Relaxed surfaces of CuHg2InS4 (Pmn21)

Miller indices refer to the conventional cell with roughly a = 8.1 Å, b = 7.1 Å, c = 6.7 Å. A slab's termination, or an adsorbate's site, needn't be the most stable one. Unless it was free, the lattice is the bulk crystal's, which may come from another functional.

A (110) slab with C added as an adsorbate (1 C, 4 Cu, 8 Hg, 4 In and 16 S atoms), relaxed in r2SCAN+rVV10 with the first 20 atoms held:
33
Lattice="6.6219 0 0 0 10.624 0 0 0 23.9552" pbc="T T F"
S 2.209 10.045 5.892
S 5.988 7.423 6.241
Hg 3.798 8.332 6.36
Cu 0.183 9.474 6.586
S 2.537 3.138 7.044
S 5.722 0.634 7.452
In 3.218 0.851 7.639
Hg 0.187 2.868 7.778
S 2.471 7.041 8.496
In 0.016 6.851 8.563
Hg 3.246 4.695 8.932
S 5.807 4.585 9.249
S 2.561 10.575 9.879
Hg 6.617 10.56 9.857
Cu 3.246 8.392 10.131
S 5.537 8.316 10.244
S 2.226 3.96 11.212
Cu 6.557 3.884 11.324
Hg 3.306 1.716 11.598
S 5.872 1.702 11.577
S 2.497 7.699 12.223
Hg 6.547 7.559 12.524
In 3.34 5.429 12.883
S 5.791 5.208 12.981
Hg 3.49 9.426 13.703
In 6.47 0.817 13.833
S 2.413 1.04 14.015
S 5.846 9.128 14.417
Cu 3.681 2.71 15.103
Hg 0.519 3.842 15.205
S 2.756 4.772 15.201
C 5.747 2.257 15.364
S 4.922 1.78 16.721

A (110) slab (4 Cu, 8 Hg, 4 In and 16 S atoms), relaxed in r2SCAN+rVV10 with the first 20 atoms held:
32
Lattice="6.6219 0 0 0 10.624 0 0 0 23.9552" pbc="T T F"
S 2.209 10.045 5.892
S 5.988 7.423 6.241
Hg 3.798 8.332 6.36
Cu 0.183 9.474 6.586
S 2.537 3.138 7.044
S 5.722 0.634 7.452
In 3.218 0.851 7.639
Hg 0.187 2.868 7.778
S 2.471 7.041 8.496
In 0.016 6.851 8.563
Hg 3.246 4.695 8.932
S 5.807 4.585 9.249
S 2.561 10.575 9.879
Hg 6.617 10.56 9.857
Cu 3.246 8.392 10.131
S 5.537 8.316 10.244
S 2.226 3.96 11.212
Cu 6.557 3.884 11.324
Hg 3.306 1.716 11.598
S 5.872 1.702 11.577
S 2.501 7.701 12.209
Hg 6.562 7.591 12.523
S 5.78 5.244 12.949
In 3.325 5.432 12.888
Hg 3.494 9.427 13.683
In 6.533 0.805 13.814
S 2.412 1.035 14.013
S 5.847 9.143 14.41
Cu 3.501 2.827 14.876
Hg 0.475 3.963 15.075
S 2.668 4.867 15.208
S 5.521 2.24 15.559

A (110) slab (4 Cu, 8 Hg, 4 In and 16 S atoms), relaxed in HSE06+D4 with the first 20 atoms held:
32
Lattice="6.6219 0 0 0 10.624 0 0 0 23.9552" pbc="T T F"
S 2.209 10.045 5.892
S 5.988 7.423 6.241
Hg 3.798 8.332 6.36
Cu 0.183 9.474 6.586
S 2.537 3.138 7.044
S 5.722 0.634 7.452
In 3.218 0.851 7.639
Hg 0.187 2.868 7.778
S 2.471 7.041 8.496
In 0.016 6.851 8.563
Hg 3.246 4.695 8.932
S 5.807 4.585 9.249
S 2.561 10.575 9.879
Hg 6.617 10.56 9.857
Cu 3.246 8.392 10.131
S 5.537 8.316 10.244
S 2.226 3.96 11.212
Cu 6.557 3.884 11.324
Hg 3.306 1.716 11.598
S 5.872 1.702 11.577
S 2.474 7.673 12.232
Hg 6.557 7.586 12.488
S 5.746 5.273 12.948
In 3.301 5.419 12.89
Hg 3.498 9.382 13.669
In 6.524 0.802 13.798
S 2.397 0.973 13.938
S 5.838 9.144 14.362
Cu 3.485 2.773 14.864
Hg 0.43 3.993 15.008
S 2.638 4.841 15.18
S 5.549 2.226 15.537

A (110) slab with C added as an adsorbate (1 C, 4 Cu, 8 Hg, 4 In and 16 S atoms), relaxed in HSE06+D4 with the first 20 atoms held:
33
Lattice="6.6219 0 0 0 10.624 0 0 0 23.9552" pbc="T T F"
S 2.209 10.045 5.892
S 5.988 7.423 6.241
Hg 3.798 8.332 6.36
Cu 0.183 9.474 6.586
S 2.537 3.138 7.044
S 5.722 0.634 7.452
In 3.218 0.851 7.639
Hg 0.187 2.868 7.778
S 2.471 7.041 8.496
In 0.016 6.851 8.563
Hg 3.246 4.695 8.932
S 5.807 4.585 9.249
S 2.561 10.575 9.879
Hg 6.617 10.56 9.857
Cu 3.246 8.392 10.131
S 5.537 8.316 10.244
S 2.226 3.96 11.212
Cu 6.557 3.884 11.324
Hg 3.306 1.716 11.598
S 5.872 1.702 11.577
S 2.472 7.678 12.241
Hg 6.542 7.539 12.491
In 3.322 5.425 12.871
S 5.759 5.229 12.988
Hg 3.498 9.386 13.685
In 6.49 0.796 13.797
S 2.407 0.986 13.947
S 5.843 9.127 14.364
Cu 3.596 2.72 15.048
Hg 0.506 3.862 15.152
S 2.707 4.811 15.176
C 5.808 2.233 15.329
S 4.912 1.786 16.631
